Relaxed structures: amorphous La80Zr20 oxynitride with 14% N

A learned potential made each cell by melting and quenching, and DFT then relaxed it at 0 K.

A cell of the glass, with its volume free (La32N8O52Zr8), relaxed in r2SCAN+rVV10:
100
Lattice="11.8691 0 0 0 11.8691 0 0 0 11.8691" pbc="T T T"
Zr 0.654 4.572 0.185
O 5.388 4.804 0.212
O 1.321 0.343 0.37
O 2.629 3.87 0.546
O 8.205 6.469 0.471
O 4.183 0.636 0.585
La 9.69 2.063 0.583
O 8.009 3.575 0.594
La 6.022 6.955 0.88
La 2.426 7.688 1.075
Zr 2.877 10.986 1.12
O 11.833 2.957 1.372
O 10.373 11.74 1.459
O 6.985 11.76 1.475
O 0.382 5.816 1.805
Zr 4.06 4.274 1.879
O 9.079 8.59 2.071
O 1.155 10.08 2.113
O 5.613 2.91 2.34
O 4.057 9.703 2.308
N 3.98 6.251 2.358
La 11.453 8.25 2.372
La 0.439 0.763 2.523
La 5.145 0.653 2.936
La 7.734 4.412 2.889
O 2.728 0.361 3.044
La 8.605 10.824 3.139
O 7.045 6.643 3.219
O 9.307 2.776 3.38
La 11.422 4.247 3.463
O 3.094 3.86 3.635
O 1.776 7.723 3.64
La 5.27 8.01 3.905
O 9.583 5.658 4.123
O 0.494 2.245 4.249
Zr 2.663 5.896 4.167
Zr 8.701 7.66 4.17
O 6.896 0.194 4.299
N 10.561 8.714 4.446
La 2.418 10.05 4.384
N 7.372 9.182 4.636
O 9.527 11.77 5.134
La 2.68 2.001 5.226
N 0.954 5.304 5.189
La 7.96 1.865 5.43
O 7.223 4.098 5.354
O 4.416 9.267 5.515
O 4.38 0.537 5.571
N 4.015 6.372 5.615
O 1.316 11.68 5.751
La 0.129 7.398 5.969
La 11.273 1.189 6.056
La 6.14 10.691 6.148
O 8.941 7.312 6.346
O 1.809 8.876 6.294
La 9.844 9.811 6.542
La 9.297 4.983 6.576
La 5.573 4.942 6.803
O 3.948 3.3 7.014
Zr 3.587 7.828 7.2
O 0.896 2.473 7.275
O 9.577 2.506 7.291
La 1.795 4.613 7.299
O 6.917 0.975 7.356
O 7.907 10.101 7.776
La 1.435 10.624 7.864
O 10.854 11.586 7.89
O 11.216 5.273 7.981
O 11.554 8.773 8.038
O 3.67 9.784 8.11
La 4.67 1.231 8.172
O 7.648 5.261 8.186
N 2.22 6.68 8.326
La 7.566 7.738 8.295
N 5.181 7.203 8.427
La 8.694 0.366 8.812
O 2.629 0.515 9.044
La 11.315 2.957 9.062
La 11.727 7.079 9.563
N 9.208 7.257 9.948
O 4.596 2.73 9.979
O 1.406 3.808 10.048
O 5.865 11.338 10.046
La 3.539 5.58 10.144
La 4.55 9.318 10.085
O 10.693 1.186 10.482
La 8.521 5.101 10.565
O 7.872 1.151 10.916
La 2.536 1.846 10.887
O 9.037 10.398 10.912
O 10.708 4.369 11.029
O 1.507 6.319 11.25
La 11.38 10.915 11.341
O 4.16 7.374 11.428
O 6.85 8.968 11.543
O 2.619 9.729 11.457
Zr 7.191 11.048 11.492
Zr 9 8.308 11.673
La 6.043 2.411 11.768
O 11.07 8.566 11.79

A cell of the glass, with its volume free (La33N9O52Zr8), relaxed in r2SCAN+rVV10:
102
Lattice="11.9202 0 0 0 11.9202 0 0 0 11.9202" pbc="T T T"
La 11.111 2.924 0.043
La 6.167 2.696 0.126
O 5.501 7.419 0.335
N 1.963 8.688 0.344
O 11.135 5.341 0.504
O 4.175 1.7 0.649
Zr 9.248 6.088 0.59
O 9.028 8.097 0.604
La 11.202 9.579 0.57
O 1.216 1.927 0.706
O 6.473 11.383 0.706
N 7.585 4.813 0.861
La 2.898 3.648 1.15
La 8.705 0.339 1.395
Zr 5.778 5.727 1.515
La 6.976 9.143 1.504
O 10.977 11.594 1.806
O 1.873 5.75 1.917
O 6.853 1.931 2.264
Zr 2.109 9.194 2.304
La 4.83 0.07 2.427
N 10.523 2.877 2.415
N 2.607 11.168 2.493
O 9.53 5.901 2.573
O 8.586 10.337 2.663
La 0.791 1.006 2.825
N 4.599 4.582 2.758
La 8.416 3.645 2.91
O 0.172 8.899 2.941
O 6.543 7.222 2.969
La 11.788 4.869 3.055
O 5.549 9.856 3.364
O 1.695 3.098 3.493
Zr 3.156 6.053 3.616
N 3.283 8.094 3.646
La 10.398 10.58 4.028
La 8.656 6.93 4.434
La 5.611 2.91 4.463
Zr 5.309 8.157 4.474
O 4.538 0.908 4.772
O 0.723 11.384 4.794
O 7.657 4.874 4.895
N 1.695 5.718 4.962
O 7.73 2.253 5.129
O 10.593 5.496 5.08
O 4.543 6.19 5.303
La 0.34 7.645 5.287
O 10.153 8.619 5.282
La 2.965 10.661 5.268
O 10.111 0.591 5.354
La 2.283 3.638 5.746
O 6.843 7.542 5.867
La 9.757 3.435 5.953
O 4.583 9.058 6.2
O 8.208 10.093 6.163
La 7.971 0.407 6.468
La 0.104 0.555 6.693
O 0.223 2.954 6.661
O 4.886 3.331 6.732
O 1.794 8.851 6.683
La 6.454 5.375 6.836
O 2.438 0.217 6.969
La 3.198 7.061 7.206
Zr 9.699 9.27 7.24
O 11.27 7.809 7.546
O 8.732 4.658 7.574
La 4.386 1.133 7.702
La 6.438 9.108 7.651
O 2.482 4.834 7.847
O 11.09 10.645 7.832
O 6.066 11.473 7.815
O 9.279 1.635 8.021
O 8.596 7.89 8.264
La 10.147 6.193 8.764
O 5.172 6.978 8.767
O 8.633 10.347 8.89
La 0.808 3.432 8.993
La 0.742 9.146 8.966
O 6.482 4.749 9.264
O 2.965 2.106 9.353
La 8.31 3.185 9.415
La 4.085 4.166 9.497
O 2.363 7.552 9.514
La 10.24 0.032 9.81
O 6.183 1.849 9.811
O 10.591 4.15 9.84
O 0.161 1.507 9.971
O 4.043 10.933 10.239
La 6.395 11.438 10.265
Zr 6.323 6.438 10.447
O 11.042 7.93 10.431
N 6.657 8.819 10.38
Zr 8.639 8.759 10.371
O 8.408 6.497 10.508
O 0.257 10.766 10.672
O 1.877 4.418 10.915
La 3.906 8.718 10.874
La 2.173 0.507 11.012
O 9.045 1.716 11.306
O 9.165 10.551 11.478
N 4.91 4.898 11.634
La 1.148 6.516 11.576

A cell of the glass, with its volume free (La32N8O52Zr8), relaxed in r2SCAN+rVV10:
100
Lattice="11.9163 0 0 0 11.9163 0 0 0 11.9163" pbc="T T T"
La 0.643 4.937 0.212
N 0.999 0.286 0.329
Zr 11.302 11.023 0.532
La 9.137 1.8 0.736
O 7.134 11.861 0.79
La 7.264 4.68 1.005
La 4.142 6.954 1.068
N 4.195 0.124 1.438
O 11.171 6.348 1.614
O 6.428 8.41 1.625
N 2.977 9.176 1.586
O 10.634 9.316 1.641
La 2.271 1.714 1.748
O 6.184 2.568 1.693
O 10.288 0.139 2.012
La 8.504 10.188 2.11
O 2.198 6.226 2.221
La 0.739 8.22 2.222
Zr 5.989 0.684 2.426
O 0.871 3.752 2.544
O 5.667 5.77 2.528
O 9.078 3.368 2.653
Zr 3.65 10.504 2.981
La 10.868 4.726 3.35
O 7.912 0.218 3.352
O 5.626 10.511 3.455
O 3.485 3.231 3.658
Zr 2.341 4.901 3.687
O 2.43 0.213 3.77
La 6.389 7.827 3.909
La 5.814 3.91 3.951
La 9.699 1.426 4.209
O 8.345 9.184 4.189
O 5.678 1.412 4.295
O 0.198 8.839 4.4
O 2.931 9.436 4.598
O 0.808 5.439 4.879
O 3.62 5.96 4.907
O 7.007 5.826 4.982
La 1.315 10.968 5.416
La 6.929 11.252 5.368
O 10.525 3.438 5.455
O 11.024 11.865 5.53
La 3.768 1.621 5.553
La 10.271 9.435 5.571
La 1.914 7.558 5.825
O 8.335 1.098 6.093
O 5.579 3.575 6.291
O 6.555 9.014 6.439
La 8.657 4.944 6.472
O 9.547 7.44 6.583
La 5.1 5.93 6.834
O 2.888 11.622 6.842
O 5.472 0.163 6.966
O 2.395 2.704 7.124
La 0.493 4.113 7.096
O 0.119 8.79 7.214
O 3.702 7.942 7.329
La 10.261 1.203 7.631
Zr 7.961 8.177 7.721
La 6.66 2.016 7.774
O 10.436 5.311 7.848
O 1.145 6.308 7.805
N 7.244 6.362 8.034
La 4.684 10.032 8.044
O 9.608 10.882 7.98
O 8.627 3.157 8.053
Zr 11.037 7.156 8.284
La 2.81 0.956 8.74
O 11.41 2.964 8.932
N 0.547 0.492 8.968
O 4.431 5.85 9.015
La 0.06 10.233 9.149
N 9.667 8.468 9.232
O 6.883 9.291 9.253
O 2.428 9.802 9.261
O 4.844 2.334 9.354
La 2.61 7.418 9.432
O 7.484 0.298 9.648
Zr 8.619 10.556 9.766
La 9.593 4.237 9.928
La 6.383 6.782 10.188
O 4.599 11.382 10.244
O 11.401 6.365 10.252
La 3.795 4.156 10.394
Zr 0.266 1.854 10.679
O 4.532 8.232 10.883
O 10.202 11.627 10.868
La 5.926 1.35 11.133
O 7.754 3.04 11.207
N 1.946 2.863 11.268
O 2.555 5.988 11.313
O 8.348 6.029 11.371
O 0.396 9.421 11.495
La 10.004 7.722 11.602
O 8.349 9.558 11.607
La 2.694 10.532 11.553
N 10.828 3.079 11.686
O 5.423 5.22 11.661
La 5.98 9.872 11.753

A cell of the glass, with its volume free (La33N9O52Zr8), relaxed in r2SCAN+rVV10:
102
Lattice="11.9802 0 0 0 11.9802 0 0 0 11.9802" pbc="T T T"
N 8.567 4.564 0.05
La 4.071 1.162 0.213
La 1.361 3.599 0.368
O 2.543 5.578 0.389
O 5.159 7.037 0.354
La 7.282 11.654 0.577
N 7.709 8.845 0.943
O 10.658 7.135 1.078
La 7.208 6.338 1.152
O 9.289 1.037 1.263
O 5.564 4.539 1.458
La 3.981 9.735 1.484
O 11.06 4.316 1.57
O 10.749 10.64 1.648
N 2.584 11.562 1.706
La 8.415 3.124 2.019
O 2.856 2.604 2.13
O 6.616 1.553 2.285
La 3.741 6.087 2.317
O 0.055 1.066 2.536
O 5.916 10.729 2.473
Zr 7.276 9.212 2.807
Zr 10.072 0.143 2.988
La 0.647 10.042 3.021
O 8.159 5.207 3.132
N 2.77 8.197 3.141
Zr 2.299 0.904 3.237
O 5.737 7.802 3.227
La 5.112 3.041 3.28
La 10.309 6.499 3.276
La 11.787 3.278 3.506
O 1.483 5.341 3.638
O 8.405 10.923 3.6
O 8.574 7.95 3.838
O 9.744 1.995 3.98
O 4.098 1.027 4.293
La 6.455 0.168 4.423
N 11.72 8.133 4.438
O 4.459 4.931 4.458
O 10.994 11.107 4.484
Zr 1.497 7.193 4.562
O 1.75 11.392 4.651
O 1.354 2.199 4.849
Zr 4.34 8.606 4.757
La 6.916 6.326 4.976
O 10.658 4.713 5.148
O 6.74 2.48 5.154
N 5.296 10.236 5.428
La 9.397 9.522 5.531
La 2.463 4.109 5.719
O 2.56 8.653 5.924
La 0.015 0.485 6.145
La 8.91 3.04 6.102
N 5.186 7.522 6.225
La 3.456 11.505 6.313
N 1.362 6.191 6.45
O 7.932 7.911 6.512
O 7.551 4.913 6.66
Zr 11.476 5.354 6.878
O 7.709 10.693 6.976
La 0.312 8.748 7.173
Zr 6.318 9.116 7.169
O 10.754 10.537 7.248
O 10.294 1.55 7.307
La 5.793 3.4 7.324
O 0.649 3.612 7.406
O 10.651 7.134 7.413
O 4.413 1.366 7.536
O 3.669 4.323 7.719
La 3.39 6.928 7.666
O 1.601 11.931 7.786
O 9.943 4.482 8.092
O 7.375 1.757 8.288
La 8.441 6.463 8.416
O 4.784 9.97 8.413
La 9.172 11.798 8.568
La 2.635 2.19 8.935
O 1.671 8.386 8.907
O 6.767 8.084 8.964
La 5.609 0.092 9.224
La 11.283 2.957 9.192
O 6.426 4.497 9.412
O 3.702 6.719 9.933
La 1.961 10.664 9.952
N 3.505 0.455 10.132
O 9.826 1.534 10.218
La 7.84 2.905 10.327
O 9.645 6.996 10.515
La 5.28 8.625 10.583
O 8.671 10.918 10.746
O 0.739 1.892 10.801
O 0 4.874 10.774
O 11.758 10.439 10.775
La 1.664 7.189 10.944
O 3.298 3.158 11.009
La 4.717 4.951 11.01
O 6.291 1.436 11.175
O 2.841 9.036 11.499
O 5.339 10.763 11.579
La 9.831 9.065 11.684
Zr 10.35 5.544 11.814
La 11.172 0.398 11.856

A cell of the glass, with its volume free (La32N8O52Zr8), relaxed in r2SCAN+rVV10:
100
Lattice="11.9485 0 0 0 11.9485 0 0 0 11.9485" pbc="T T T"
La 1.51 2.168 0.143
O 7.592 8.953 0.095
O 5.944 2.81 0.339
O 4.773 9.944 0.349
O 7.168 5.396 0.399
La 11.752 5.757 0.465
O 10.642 9.471 0.838
O 11.804 3.674 1.052
La 0.729 10.584 1.245
N 7.152 11.943 1.195
La 9.393 11.395 1.474
La 4.771 0.996 1.602
O 8.576 2.852 1.57
La 3.439 8.025 1.58
Zr 6.421 10.016 1.626
La 8.24 7.189 1.846
O 1.528 6.443 1.922
Zr 6.854 3.857 2.149
O 4.822 5.017 2.063
O 0.131 0.881 2.184
O 2.942 2.512 2.155
O 5.836 8.039 2.292
O 2.67 11.741 2.332
O 8.24 9.763 2.738
O 1.677 9.259 2.845
La 10.564 2.644 2.865
La 2.665 4.705 3.126
N 7.556 5.306 3.329
O 10.213 7.031 3.296
O 5.474 10.925 3.287
O 6.074 2.34 3.381
Zr 1.807 1.325 3.498
O 9.538 0.477 3.651
O 0.926 3.19 3.694
La 0.506 7.572 3.825
La 3.345 10.352 4.15
La 7.28 0.288 4.18
O 3.366 7.557 4.183
La 5.612 6.635 4.28
La 9.365 9.091 4.682
O 1.097 5.668 4.867
N 3.329 0.894 4.984
La 9.143 5.475 5.016
O 7.61 7.68 5.02
O 4.03 4.731 5.15
O 0.703 1.116 5.32
N 10.099 3.237 5.41
La 4.898 2.601 5.512
O 11.463 9.822 5.507
La 10.532 0.408 5.885
La 0.417 3.516 5.912
O 8.425 10.807 5.992
O 6.865 1.311 6.287
La 2.715 6.434 6.39
O 9.983 7.267 6.438
N 2.435 10.316 6.383
Zr 2.238 0.46 6.831
N 5.188 7.179 6.893
O 7.499 5.29 7.059
Zr 0.566 9.768 7.212
La 7.693 7.688 7.353
La 4.505 9.648 7.44
O 0.713 5.029 7.633
La 8.026 3.041 7.666
O 5.529 3.461 7.719
O 1.334 7.83 7.677
N 0.408 11.746 7.732
O 2.367 2.547 7.781
O 9.512 1.066 7.934
Zr 5.412 5.49 8.001
La 7.598 11.667 8.035
O 3.826 0.065 8.296
La 11.186 6.755 8.304
O 3.425 5.448 8.611
O 6.795 9.527 8.647
O 11.275 9.101 8.975
Zr 1.661 4.043 9.163
O 6.782 1.457 9.381
La 4.467 2.001 9.355
O 8.943 7.113 9.352
N 3.885 9.103 9.408
La 11.266 0.653 9.593
O 6.304 6.024 9.774
O 0.396 2.721 9.991
O 8.64 3.826 9.952
La 2.283 7.528 10.011
O 0.696 5.727 10.263
Zr 8.24 5.617 10.626
La 5.801 8.407 10.601
O 2.986 3.617 10.711
La 3.07 10.912 10.688
La 9.677 9.129 10.751
O 9.436 11.653 10.899
O 0.942 0.021 11.246
O 3.751 1.003 11.418
La 7.852 1.772 11.45
O 4.017 6.989 11.517
La 4.816 4.848 11.708
O 1.95 9.068 11.797
O 9.622 6.55 11.867

A cell of the glass, with its volume free (La30N8O49Zr8), relaxed in r2SCAN+rVV10:
95
Lattice="11.7621 0 0 0 11.7621 0 0 0 11.7621" pbc="T T T"
La 10.805 8.817 0.236
La 9.486 5.071 0.295
N 3.475 9.29 0.251
La 2.764 1.733 0.545
La 7.544 2.135 0.479
O 1.173 3.443 0.55
O 5.956 6.359 0.584
La 1.395 5.721 0.754
Zr 10.968 0.424 1.04
Zr 4.978 10.741 0.976
O 9.388 7.246 1.08
N 5.019 3.448 1.327
O 0.143 10.389 1.546
O 6.295 0.515 1.663
La 7.515 8.318 1.692
O 7.83 4.089 1.825
O 0.563 7.689 1.775
O 9.261 1.351 1.961
O 3.4 6.659 2.149
O 3.523 11.429 2.234
N 10.682 4.681 2.253
La 2.384 9.027 2.35
O 9.434 9.72 2.505
O 5.844 9.691 2.734
O 2.714 2.243 2.8
La 6.087 5.298 2.779
O 0.099 0.726 2.962
La 0.559 3.237 3.133
La 5.028 2.102 3.342
La 7.877 11.429 3.284
La 10.822 6.698 3.379
Zr 11.1 10.352 3.597
La 8.958 3.258 3.732
N 7.303 7.28 3.948
Zr 3.043 6.053 4.085
La 2.264 0.474 4.212
N 1.115 5.436 4.229
O 1.327 10.129 4.198
O 7.149 1.571 4.421
N 4.523 4.585 4.523
O 9.896 11.456 4.75
N 3.311 7.923 4.905
La 5.602 8.74 4.856
O 10.894 8.756 4.905
O 10.746 2.924 4.995
O 7.3 4.544 4.964
O 4.265 1.179 5.365
O 9.913 5.666 5.36
O 7.144 10.419 5.397
Zr 8.062 6.358 5.596
O 1.371 2.14 5.71
La 1.371 8.736 6.203
Zr 5.585 4.423 6.28
La 0.084 4.599 6.355
La 6.46 0.601 6.506
La 9.358 9.812 6.513
La 10.926 1.195 6.577
O 6.302 6.249 6.859
O 11.65 10.632 7.004
O 8.647 7.628 7.142
La 2.795 2.201 7.365
O 6.487 2.853 7.372
O 0.861 6.748 7.471
O 8.892 0.174 7.619
O 4.076 4.333 7.624
O 10.501 3.222 7.948
O 4.528 0.352 8.039
O 2.341 9.569 8.311
O 1.462 4.076 8.368
O 0.891 1.188 8.466
O 6.683 9.687 8.573
La 2.778 5.905 8.681
La 10.603 6.961 8.81
La 8.423 3.396 8.893
La 7.006 7.374 8.862
La 0.549 10.745 9.167
La 4.392 10.118 9.304
La 5.305 1.901 9.53
O 8.672 5.742 9.481
O 4.712 7.655 9.543
N 10.324 9.167 9.46
La 8.408 10.897 9.732
O 7.427 1.225 10.034
La 0.165 2.892 9.986
O 3.637 3.136 10.529
O 6.515 3.829 10.51
O 9.672 2.983 10.852
O 11.546 6.213 10.861
O 4.524 0.16 11.074
O 3.31 5.965 11.078
O 0.546 0.853 11.36
Zr 4.902 4.5 11.473
Zr 4.511 7.652 11.568
O 6.177 9.226 11.669
O 9.718 11.067 11.688
